Relaxed structures from a DFT study of an N vacancy near the interface of SiO2 on GaN(1-100)

They can include metastable forms and reference structures, such as a clean host or a free molecule. Learned potentials proposed many of the starting structures, and made any amorphous part.

A periodic cell (Ga80H4N79O70Si35, charge -4, net moment 1 μB), relaxed in r2SCAN:
268
Lattice="12.7344 0 0 0 10.3688 0 -0.7418 0.9081 25.2844" pbc="T T T"
N 10.866 4.691 0.374
N 1.636 10.019 0.438
Ga 10.933 2.692 0.591
N 1.414 4.731 0.65
N 4.58 4.864 0.635
Ga 1.364 8.075 0.605
N 10.812 9.874 0.602
Ga 1.411 2.768 0.659
N 7.699 4.616 0.687
Ga 7.75 8.031 0.705
Ga 10.942 7.954 0.652
Ga 4.605 2.897 0.815
Ga 4.535 8.1 0.811
N 4.651 10.05 0.785
N 7.725 9.997 0.893
Ga 7.761 2.696 0.96
N 12.53 2.197 1.542
Ga 12.479 5.395 1.455
N 12.538 7.308 1.524
Ga 9.342 5.36 1.551
Ga 2.949 5.509 1.594
N 9.329 7.302 1.624
Ga 0.024 0.124 1.729
Ga 2.979 0.292 1.691
N 9.42 2.144 1.724
N 3.002 2.254 1.675
Ga 6.168 5.447 1.669
N 2.915 7.446 1.656
N 6.15 7.39 1.679
Ga 9.413 0.188 1.752
Ga 6.169 0.275 1.829
N 6.131 2.22 1.833
N 12.473 4.778 3.333
Ga 12.36 8.228 3.342
Ga 12.518 2.805 3.403
N 9.309 4.739 3.403
N 2.954 4.862 3.426
Ga 9.391 2.78 3.528
Ga 2.966 2.899 3.496
N 6.135 4.813 3.497
Ga 6.132 8.024 3.524
Ga 9.343 7.984 3.473
Ga 2.873 8.078 3.492
N 2.943 10.018 3.505
Ga 6.154 2.858 3.612
N 9.387 9.932 3.559
N 6.147 9.97 3.607
Ga 1.118 0.35 4.261
Ga 10.913 5.384 4.337
Ga 1.294 5.487 4.306
Ga 7.801 0.224 4.449
Ga 4.507 0.264 4.444
N 10.966 2.153 4.402
N 1.395 2.338 4.394
Ga 7.762 5.431 4.383
Ga 4.522 5.477 4.392
N 10.859 7.281 4.415
N 1.268 7.445 4.357
N 4.506 7.418 4.414
N 7.722 7.373 4.422
Ga 11.244 10.434 4.425
N 4.541 2.226 4.453
N 7.767 2.186 4.457
Ga 10.931 2.797 6.208
Ga 1.358 2.879 6.209
N 1.343 4.842 6.188
N 4.54 4.816 6.235
N 7.733 4.79 6.235
N 10.907 4.754 6.212
Ga 10.901 8.002 6.2
Ga 1.329 8.062 6.192
N 1.381 9.995 6.234
Ga 7.753 2.835 6.268
Ga 4.536 2.86 6.263
Ga 4.521 8.043 6.251
Ga 7.728 8.014 6.257
N 10.889 9.935 6.341
N 4.54 9.992 6.276
N 7.728 9.964 6.29
N 12.516 2.199 7.148
Ga 6.139 5.442 7.149
Ga 9.336 5.418 7.141
Ga 12.486 5.441 7.121
Ga 2.926 5.467 7.122
N 12.487 7.381 7.142
Ga 2.929 10.624 7.149
Ga 12.521 10.604 7.12
N 2.945 2.218 7.153
N 6.144 2.21 7.177
N 9.332 2.194 7.195
N 2.934 7.409 7.175
N 6.116 7.392 7.186
N 9.315 7.363 7.177
Ga 6.13 10.618 7.166
Ga 9.328 10.604 7.176
Ga -0.246 2.844 8.953
Ga 9.318 2.842 9.014
Ga 2.95 2.854 8.958
Ga 6.14 2.851 8.997
N -0.253 4.794 8.981
N 2.943 4.809 8.967
N 6.143 4.805 9.004
N 9.319 4.791 9.007
Ga -0.243 8.041 8.952
Ga 2.934 8.036 9.028
Ga 6.106 8.024 9.027
Ga 9.325 8.027 8.985
N -0.228 9.988 8.984
N 2.956 9.984 9.004
N 6.123 9.977 9.008
N 9.306 9.98 9.03
N 1.352 2.201 9.846
N 4.546 2.188 9.885
N 10.911 2.21 9.935
Ga 7.739 5.418 9.94
Ga 10.908 5.427 9.926
Ga 1.343 5.468 9.874
Ga 4.528 5.458 9.894
N 1.311 7.4 9.895
N 7.731 7.369 9.899
N 10.92 7.379 9.925
Ga 1.358 10.604 9.898
Ga 4.529 10.588 9.938
Ga 7.707 10.632 9.9
Ga 10.928 10.618 9.884
N 7.715 2.223 9.972
N 4.524 7.404 10.023
Ga 1.368 2.886 11.616
Ga 4.524 2.859 11.67
N 1.36 4.846 11.703
N 4.545 4.807 11.701
Ga 7.765 8.043 11.681
Ga 10.967 8.017 11.734
N 1.357 9.966 11.718
N 7.708 9.992 11.713
N 10.94 9.967 11.711
Ga 7.689 2.852 11.82
Ga 10.925 2.865 11.752
N 7.764 4.793 11.819
N 10.89 4.81 11.797
Ga 1.435 7.999 11.808
N 4.529 9.955 11.776
Ga 4.518 8.005 11.948
N 2.923 2.211 12.525
N -0.186 2.157 12.601
N 9.324 2.166 12.641
Ga 9.329 10.601 12.578
N 6.068 2.152 12.749
Ga -0.21 5.387 12.716
Ga 6.12 5.407 12.676
Ga 2.971 5.493 12.703
N 6.291 7.351 12.713
N 9.351 7.441 12.661
Ga -0.206 10.544 12.662
Ga 6.119 10.545 12.703
Ga 2.922 10.579 12.72
Ga 9.334 5.459 12.798
N -0.246 7.334 12.857
N 3.447 7.232 13.407
H 9.365 2.441 13.624
Si 2.845 2.858 14.149
Si 0.006 2.771 14.217
O -0.234 4.352 14.24
O 2.782 4.436 14.153
O 5.943 4.429 14.217
O 9.296 9.81 14.199
H 2.857 10.253 14.206
Si 5.711 2.855 14.333
Si 6.495 7.998 14.348
Si 9.33 8.213 14.256
O -0.185 9.625 14.261
O 6.183 9.57 14.257
Si 12.237 8.069 14.459
O 9.393 5.012 14.59
O 1.462 2.286 14.788
O 4.227 2.376 14.836
O 11.619 1.94 15.048
O 7.974 7.667 14.954
O 10.703 7.747 14.954
Si 3.89 7.36 15.062
O 5.498 7.133 15.271
O 6.619 2.167 15.455
O 0.285 7.36 15.7
O 3.755 8.84 15.8
O 3.134 6.302 16.033
Si 9.31 4.712 16.159
Si 11.343 2.31 16.583
O 10.335 3.539 16.607
O 7.856 4.143 16.576
Si 7.232 2.695 16.838
O 8.245 1.49 17.126
O 9.589 5.883 17.238
O -0.002 2.756 17.269
Si 0.184 7.536 17.318
O 10.771 1.039 17.409
Si 3.952 9.143 17.373
Si 2.903 6.384 17.624
O 0.466 9.116 17.556
O 2.851 10.29 17.723
O 1.32 6.552 17.934
O 6.26 2.872 18.104
O 11.555 7.211 18.114
O 3.673 7.722 18.128
O 5.347 9.627 18.069
Si 9.355 1.111 18.194
O 3.507 5.096 18.385
Si 1.46 9.966 18.489
Si 10.159 6.542 18.59
Si 0.423 2.494 18.802
O 8.988 10.088 18.846
O 0.775 0.941 19.017
O 1.675 3.412 19.099
O 9.027 7.574 19.094
O 9.424 2.299 19.293
O 4.154 2.727 19.489
Si 3.115 3.953 19.467
Si 5.747 2.501 19.582
O 1.828 9.012 19.713
Si 5.666 9.795 19.673
O 11.97 2.946 19.779
O 6.067 0.969 19.94
O 10.429 5.611 19.911
Si 8.596 8.913 19.864
O 6.981 8.926 20.094
Si 10.592 2.413 20.421
O 4.341 9.453 20.559
O 6.422 3.398 20.747
Si 2.917 8.695 20.847
O 10.866 0.91 20.9
O 3.242 7.126 20.85
O 3.081 4.553 20.955
O 8.141 5.345 21.123
O 5.425 5.766 21.205
O 9.463 9.092 21.223
Si 9.748 5.106 21.316
O 10.075 3.519 21.463
Si 6.679 4.781 21.549
Si 3.834 5.831 21.572
O 12.093 9.01 21.733
Si 10.748 9.929 21.799
O 2.096 9.054 22.167
O 10.34 5.795 22.674
Si 0.607 9.292 22.785
O 0.422 10.902 23.004
O 3.438 5.829 23.137
O 6.676 4.659 23.154
O 10.592 10.48 23.285
O 2.752 0.975 23.676
O 8.232 11.057 23.754
O 8.244 6.566 23.874
O 5.487 11.118 23.85
Si 9.85 6.473 24.101
O 5.62 6.801 24.074
O 0.514 8.434 24.13
Si 1.212 1.309 24.175
Si 9.758 1.038 24.298
O 10.078 2.614 24.322
O 0.884 2.876 24.302
Si 6.884 5.837 24.256
O 10.356 7.958 24.316
Si 4.038 6.65 24.395
Si 6.915 1.184 24.542
Si 4.09 1.346 24.471
O 4.146 2.946 24.541
O 3.505 8.141 24.508
H 7.017 8.717 24.479
O 7.014 2.759 24.663
H 0.693 6.001 24.977

A periodic cell (Ga80H4N79O70Si35, charge -3), relaxed in r2SCAN:
268
Lattice="12.7344 0 0 0 10.3688 0 -0.7418 0.9081 25.2844" pbc="T T T"
N 10.885 4.647 0.373
N 1.551 9.98 0.494
Ga 10.936 2.656 0.606
N 4.578 4.838 0.619
Ga 10.932 7.896 0.606
Ga 1.401 8.004 0.562
N 10.812 9.839 0.578
Ga 1.395 2.705 0.7
N 7.708 4.599 0.686
N 1.412 4.665 0.654
Ga 7.755 8.012 0.703
Ga 4.595 2.874 0.818
Ga 4.548 8.062 0.816
N 4.625 10.018 0.824
N 7.723 9.983 0.911
Ga 7.753 2.686 0.966
Ga 12.488 5.351 1.431
Ga 9.35 5.348 1.544
N 12.554 7.261 1.463
N 12.521 2.061 1.598
Ga 2.955 5.463 1.593
N 9.351 7.296 1.617
Ga 12.576 10.357 1.575
Ga 2.955 0.26 1.711
N 9.421 2.14 1.733
N 2.993 2.214 1.691
Ga 6.171 5.427 1.662
N 2.919 7.408 1.658
N 6.165 7.371 1.678
Ga 9.403 0.19 1.75
Ga 6.158 0.264 1.845
N 6.123 2.206 1.836
Ga 12.521 8.164 3.23
N 12.499 4.769 3.316
Ga 12.512 2.806 3.42
N 2.963 4.825 3.428
N 9.351 4.778 3.408
Ga 9.387 2.82 3.533
Ga 2.959 2.86 3.511
N 6.153 4.808 3.494
Ga 6.16 8.015 3.525
Ga 9.392 8.001 3.464
Ga 2.901 8.057 3.495
N 2.849 10.012 3.533
Ga 6.153 2.852 3.618
N 6.152 9.963 3.621
N 9.477 9.956 3.566
Ga 10.966 5.45 4.321
Ga 1.321 5.468 4.311
N 7.78 2.193 4.449
N 10.956 2.224 4.434
N 1.369 2.262 4.398
Ga 7.78 5.44 4.382
Ga 4.536 5.463 4.393
N 1.296 7.435 4.365
N 4.525 7.411 4.408
N 7.777 7.389 4.406
N 11.003 7.409 4.351
Ga 7.827 0.233 4.453
Ga 11.218 0.244 4.503
Ga 1.104 0.294 4.466
Ga 4.488 0.254 4.453
N 4.537 2.21 4.456
Ga 1.362 2.871 6.225
Ga 10.943 2.858 6.248
N 1.358 4.831 6.181
N 4.555 4.812 6.233
N 7.761 4.801 6.226
N 10.939 4.815 6.193
Ga 1.355 8.043 6.229
Ga 10.963 8.031 6.215
Ga 7.769 2.847 6.27
Ga 4.549 2.858 6.27
Ga 4.538 8.036 6.258
Ga 7.763 8.025 6.251
N 1.389 9.981 6.311
N 4.544 9.985 6.277
N 7.76 9.976 6.282
N 10.925 9.965 6.344
Ga 6.162 5.444 7.141
Ga 9.359 5.44 7.144
Ga 2.945 5.455 7.13
Ga 12.515 5.453 7.144
Ga 2.958 0.258 7.187
N 2.953 2.216 7.155
N 6.162 2.212 7.167
N 9.352 2.213 7.197
N 12.522 2.209 7.172
N -0.204 7.396 7.205
N 2.947 7.401 7.192
N 6.147 7.394 7.161
N 9.365 7.386 7.154
Ga -0.205 10.612 7.208
Ga 6.15 10.623 7.155
Ga 9.348 10.624 7.191
Ga -0.226 2.852 8.987
Ga 2.96 2.855 8.968
Ga 6.163 2.856 8.991
Ga 9.339 2.852 9.026
N -0.225 4.807 8.998
N 2.951 4.811 8.975
N 6.167 4.809 8.993
N 9.35 4.802 9.002
Ga 6.139 8.031 8.999
Ga 9.367 8.034 8.982
N -0.207 9.979 9.047
N 2.965 9.984 9.026
N 6.144 9.983 8.993
N 9.336 9.986 9.033
Ga -0.184 8.032 9.051
Ga 2.951 8.038 9.051
N 1.371 2.189 9.87
N 4.566 2.198 9.875
Ga 7.764 5.424 9.93
Ga 10.927 5.43 9.948
Ga 1.366 5.473 9.905
Ga 4.554 5.459 9.871
N 7.76 7.375 9.873
Ga 4.555 10.606 9.921
Ga 7.727 10.64 9.893
Ga 10.936 10.623 9.93
N 7.735 2.228 9.968
N 10.928 2.214 9.957
N 4.55 7.407 9.989
N 10.946 7.382 9.961
Ga 1.384 10.593 9.956
N 1.397 7.413 10.084
Ga 1.374 2.886 11.633
Ga 4.55 2.865 11.659
N 1.353 4.846 11.726
N 4.56 4.821 11.687
Ga 7.767 8.05 11.652
N 7.713 9.996 11.705
Ga 7.708 2.854 11.815
Ga 10.935 2.865 11.779
N 7.782 4.796 11.809
N 10.901 4.813 11.816
Ga 10.952 8.02 11.773
N 1.387 9.95 11.793
N 4.534 9.976 11.755
N 10.941 9.969 11.758
Ga 4.564 8.037 11.852
Ga 1.415 8.02 12.008
N 2.949 2.248 12.535
N -0.164 2.16 12.625
Ga 2.977 5.442 12.647
N 6.249 7.354 12.643
Ga 9.318 10.602 12.611
N 6.082 2.159 12.74
N 9.331 2.168 12.663
Ga 6.143 5.397 12.653
N 9.317 7.44 12.675
Ga -0.205 10.553 12.71
Ga 2.962 10.63 12.735
Ga 6.128 10.561 12.689
Ga -0.218 5.384 12.751
Ga 9.338 5.456 12.807
N -0.251 7.336 12.93
N 3.121 7.38 13.165
H 9.358 2.455 13.643
Si 0.036 2.78 14.24
Si 2.89 2.891 14.164
O 5.992 4.438 14.206
O 2.875 4.478 14.161
O 6.099 9.559 14.232
O 9.172 9.797 14.222
H 2.903 10.336 14.223
Si 5.747 2.865 14.325
O -0.205 4.36 14.274
Si 6.38 7.985 14.282
Si 9.222 8.2 14.272
O -0.23 9.629 14.307
Si 12.148 8.084 14.521
O 9.449 5.019 14.598
O 1.505 2.331 14.803
O 4.266 2.396 14.849
Si 3.649 7.474 14.905
O 7.839 7.624 14.928
O 5.236 7.105 15.018
O 10.604 7.767 14.977
O 11.653 1.934 15.058
O 6.671 2.168 15.426
O 3.665 8.917 15.708
O 0.165 7.383 15.773
O 2.878 6.442 15.892
Si 9.361 4.708 16.163
Si 11.373 2.296 16.595
O 10.382 3.539 16.628
O 7.907 4.136 16.563
Si 7.267 2.695 16.817
O 8.243 1.464 17.124
O 9.633 5.884 17.238
O 0.041 2.716 17.27
Si 3.901 9.172 17.296
O 10.784 1.031 17.412
Si 0.101 7.6 17.383
Si 2.798 6.43 17.513
O 0.397 9.184 17.578
O 2.808 10.311 17.682
O 1.253 6.611 17.963
O 3.643 7.726 18.004
O 5.302 9.64 17.995
O 6.279 2.918 18.06
Si 9.357 1.067 18.178
O 3.421 5.11 18.209
O 11.49 7.3 18.214
Si 1.439 9.998 18.49
Si 10.126 6.532 18.623
Si 0.424 2.511 18.821
O 9.027 10.009 18.78
O 0.82 0.976 19.087
O 1.624 3.486 19.146
O 8.936 7.498 19.131
O 9.386 2.228 19.308
O 4.124 2.772 19.355
Si 3.1 4.011 19.365
Si 5.714 2.541 19.513
Si 5.634 9.833 19.597
O 11.924 2.942 19.745
O 1.823 8.997 19.67
Si 8.562 8.89 19.832
O 6.032 1.006 19.859
O 10.423 5.574 19.917
O 6.946 8.971 20.037
Si 10.574 2.372 20.407
O 4.317 9.513 20.502
O 6.347 3.423 20.715
O 3.163 4.617 20.849
O 3.278 7.177 20.836
Si 2.914 8.732 20.812
O 10.893 0.878 20.888
O 8.148 5.3 21.134
O 5.476 5.838 21.199
O 9.433 9.081 21.193
Si 9.75 5.054 21.315
O 10.061 3.465 21.466
Si 6.668 4.781 21.536
Si 3.879 5.876 21.53
O 12.076 8.977 21.724
Si 10.729 9.895 21.769
O 2.086 9.099 22.128
O 10.356 5.733 22.673
Si 0.597 9.27 22.759
O 0.369 10.866 23.04
O 6.645 4.64 23.145
O 3.466 5.826 23.096
O 10.547 10.439 23.26
O 2.695 0.909 23.754
O 8.204 11.043 23.766
O 8.257 6.517 23.872
O 5.455 11.083 23.891
Si 9.862 6.415 24.085
O 5.631 6.797 24.092
O 0.541 8.389 24.094
Si 1.153 1.267 24.212
Si 6.882 5.81 24.249
Si 9.738 1.016 24.266
O 10.083 2.583 24.331
O 0.828 2.83 24.335
O 10.37 7.903 24.288
Si 4.042 6.63 24.376
Si 4.053 1.308 24.504
O 4.101 2.906 24.547
O 3.501 8.12 24.506
H 7.054 8.709 24.476
Si 6.888 1.169 24.557
O 6.992 2.743 24.672
H 0.7 5.892 24.966

A periodic cell (Ga80H4N79O70Si35, charge -2, net moment 1 μB), relaxed in r2SCAN:
268
Lattice="12.7344 0 0 0 10.3688 0 -0.7418 0.9081 25.2844" pbc="T T T"
N 10.89 4.716 0.408
N 1.619 10.045 0.458
Ga 10.941 2.725 0.591
Ga 1.439 2.817 0.637
N 4.587 4.858 0.624
Ga 1.385 8.091 0.617
N 7.718 4.612 0.698
N 1.413 4.778 0.655
Ga 7.766 8.024 0.72
Ga 10.96 7.968 0.69
N 10.897 9.904 0.663
Ga 4.625 2.894 0.806
Ga 4.556 8.089 0.807
N 4.67 10.04 0.789
N 7.748 9.992 0.916
Ga 7.775 2.694 0.963
N 12.554 2.252 1.523
Ga 12.491 5.438 1.488
Ga 9.354 5.356 1.563
Ga 2.97 5.51 1.592
N 12.557 7.385 1.613
Ga 0.046 0.248 1.659
Ga 3.013 0.296 1.672
N 9.441 2.145 1.73
N 3.013 2.258 1.665
Ga 6.179 5.437 1.662
N 9.351 7.301 1.65
N 2.929 7.446 1.664
N 6.164 7.38 1.689
Ga 9.425 0.194 1.76
Ga 6.184 0.267 1.836
N 6.144 2.21 1.835
Ga 12.526 2.811 3.392
N 9.329 4.72 3.421
N 2.962 4.844 3.428
N 12.484 4.779 3.353
Ga 9.41 2.759 3.537
Ga 2.974 2.882 3.488
N 6.144 4.8 3.498
Ga 6.14 8.006 3.531
Ga 9.342 7.955 3.496
Ga 2.896 8.055 3.496
Ga 12.374 8.164 3.481
N 2.974 9.998 3.485
Ga 6.165 2.846 3.612
N 9.381 9.907 3.564
N 6.156 9.953 3.615
Ga 1.186 0.306 4.16
Ga 1.315 5.462 4.321
Ga 4.524 0.251 4.447
N 11.001 2.092 4.401
N 1.387 2.283 4.377
Ga 7.769 5.406 4.389
Ga 10.921 5.36 4.361
Ga 4.533 5.456 4.394
N 7.73 7.35 4.435
N 1.294 7.419 4.391
N 4.512 7.398 4.425
Ga 11.166 10.367 4.418
Ga 7.799 0.209 4.459
N 4.545 2.211 4.453
N 7.783 2.168 4.459
N 10.863 7.258 4.465
Ga 1.359 2.839 6.201
Ga 10.949 2.761 6.213
N 10.926 4.723 6.227
N 1.352 4.806 6.192
N 4.545 4.798 6.241
N 7.747 4.769 6.242
Ga 1.34 8.046 6.22
N 1.363 9.984 6.18
Ga 4.542 2.842 6.263
Ga 7.765 2.814 6.27
Ga 4.524 8.024 6.259
Ga 7.743 7.992 6.264
Ga 10.924 7.973 6.26
N 7.74 9.943 6.296
N 10.907 9.912 6.345
N 4.537 9.972 6.276
Ga 2.931 5.442 7.126
Ga 6.15 5.422 7.145
Ga 12.505 5.411 7.14
Ga -0.201 10.578 7.137
Ga 2.916 10.608 7.127
N -0.206 2.171 7.165
N 2.947 2.199 7.15
N 6.152 2.191 7.171
N 9.347 2.171 7.197
Ga 9.35 5.39 7.151
N 9.329 7.337 7.194
N -0.209 7.358 7.218
N 2.931 7.39 7.201
N 6.123 7.371 7.179
Ga 6.135 10.601 7.157
Ga 9.339 10.584 7.183
Ga -0.233 2.822 8.97
Ga 2.949 2.834 8.957
Ga 6.154 2.835 8.988
Ga 9.336 2.82 9.018
N -0.231 4.78 9.004
N 2.942 4.794 8.975
N 6.156 4.789 9.001
N 9.339 4.769 9.015
Ga -0.194 8.011 9.047
Ga 2.938 8.027 9.043
Ga 6.126 8.012 9.005
Ga 9.349 8.006 8.997
N -0.209 9.956 9.01
N 2.945 9.971 8.991
N 6.129 9.962 8.997
N 9.324 9.958 9.036
N 1.362 2.174 9.87
N 4.554 2.183 9.873
Ga 4.542 5.439 9.87
Ga 7.755 5.399 9.934
Ga 10.919 5.403 9.947
Ga 1.357 5.45 9.904
N 7.741 7.35 9.882
Ga 1.37 10.576 9.931
Ga 4.532 10.591 9.902
Ga 7.716 10.618 9.889
Ga 10.937 10.596 9.905
N 7.727 2.206 9.965
N 10.925 2.189 9.951
N 4.53 7.389 9.99
N 10.94 7.357 9.963
N 1.39 7.394 10.09
Ga 1.367 2.868 11.634
Ga 4.54 2.845 11.66
N 1.35 4.831 11.727
N 4.55 4.804 11.686
Ga 7.757 8.032 11.652
N 10.937 9.95 11.739
N 4.518 9.959 11.738
N 7.702 9.977 11.698
Ga 7.703 2.831 11.813
Ga 10.93 2.842 11.774
N 7.775 4.774 11.811
N 10.895 4.791 11.814
Ga 4.56 8.024 11.843
Ga 10.945 8.002 11.771
N 1.377 9.931 11.771
Ga 1.397 8.01 12.003
N 2.94 2.228 12.53
N -0.173 2.145 12.623
N 6.235 7.334 12.629
Ga 9.314 10.58 12.597
N 6.076 2.141 12.733
N 9.327 2.145 12.652
Ga 2.971 5.412 12.655
Ga 6.134 5.377 12.654
N 9.309 7.421 12.664
Ga -0.212 10.541 12.694
Ga 6.116 10.545 12.676
Ga 2.948 10.613 12.724
Ga -0.226 5.366 12.751
Ga 9.333 5.438 12.811
N -0.254 7.321 12.919
N 3.094 7.366 13.126
H 9.356 2.42 13.636
Si 0.028 2.762 14.247
Si 2.885 2.865 14.167
O 5.979 4.414 14.197
O 2.878 4.452 14.166
O 6.081 9.541 14.211
O 9.159 9.777 14.204
H 2.876 10.297 14.205
Si 5.746 2.841 14.33
O -0.199 4.344 14.266
Si 6.363 7.968 14.268
Si 9.211 8.181 14.264
O -0.236 9.618 14.284
Si 12.143 8.076 14.517
O 9.461 5.046 14.6
O 1.499 2.305 14.795
O 4.263 2.36 14.837
Si 3.625 7.476 14.893
O 7.822 7.605 14.908
O 5.206 7.083 14.976
O 10.598 7.755 14.958
O 11.641 1.932 15.069
O 6.67 2.157 15.435
O 3.67 8.916 15.693
O 0.162 7.386 15.765
O 2.849 6.445 15.866
Si 9.359 4.73 16.171
O 7.899 4.148 16.523
Si 11.369 2.313 16.61
O 10.386 3.563 16.62
Si 7.269 2.711 16.823
O 8.254 1.494 17.148
O 0.041 2.737 17.269
O 9.606 5.897 17.262
Si 3.901 9.172 17.293
O 10.781 1.058 17.437
Si 0.1 7.602 17.382
Si 2.787 6.424 17.497
O 0.41 9.181 17.573
O 2.807 10.311 17.668
O 1.244 6.602 17.952
O 3.633 7.72 17.979
O 5.298 9.632 18
O 6.287 2.958 18.064
Si 9.36 1.104 18.218
O 3.42 5.106 18.181
O 11.482 7.311 18.195
Si 1.445 10.003 18.491
Si 10.12 6.559 18.64
Si 0.429 2.521 18.822
O 9.03 10.05 18.825
O 0.816 0.981 19.072
O 1.64 3.483 19.139
O 8.948 7.54 19.155
O 9.398 2.272 19.339
O 4.145 2.798 19.373
Si 3.108 4.026 19.362
Si 5.734 2.566 19.522
Si 5.635 9.851 19.604
O 1.833 9.015 19.68
O 6.048 1.024 19.837
O 11.937 2.955 19.753
O 10.44 5.619 19.941
Si 8.566 8.925 19.872
O 6.947 8.992 20.058
Si 10.588 2.411 20.441
O 4.313 9.556 20.511
O 6.382 3.433 20.728
O 3.157 4.655 20.836
O 3.322 7.208 20.835
Si 2.921 8.754 20.829
O 10.886 0.918 20.937
O 8.169 5.331 21.154
O 5.491 5.838 21.211
O 9.434 9.12 21.238
Si 9.773 5.104 21.346
O 10.1 3.519 21.496
Si 3.893 5.895 21.529
Si 6.693 4.795 21.55
O 12.079 9.004 21.756
Si 10.738 9.931 21.815
O 2.083 9.077 22.151
O 10.363 5.802 22.707
Si 0.602 9.301 22.789
O 0.42 10.912 23.017
O 3.478 5.842 23.096
O 6.682 4.667 23.163
O 10.611 10.465 23.318
O 2.757 0.959 23.706
O 8.277 11.038 23.824
O 8.267 6.579 23.905
O 5.514 11.105 23.869
Si 9.872 6.488 24.122
O 5.64 6.816 24.105
Si 1.217 1.321 24.174
O 0.525 8.456 24.151
Si 9.807 1.043 24.328
O 10.117 2.618 24.344
O 0.902 2.89 24.302
Si 6.901 5.842 24.26
Si 4.051 6.647 24.375
O 10.395 7.964 24.371
Si 4.112 1.336 24.472
O 4.166 2.934 24.54
O 3.503 8.133 24.511
H 7.054 8.715 24.496
Si 6.939 1.178 24.561
O 7.039 2.753 24.671
H 0.691 6.061 24.987
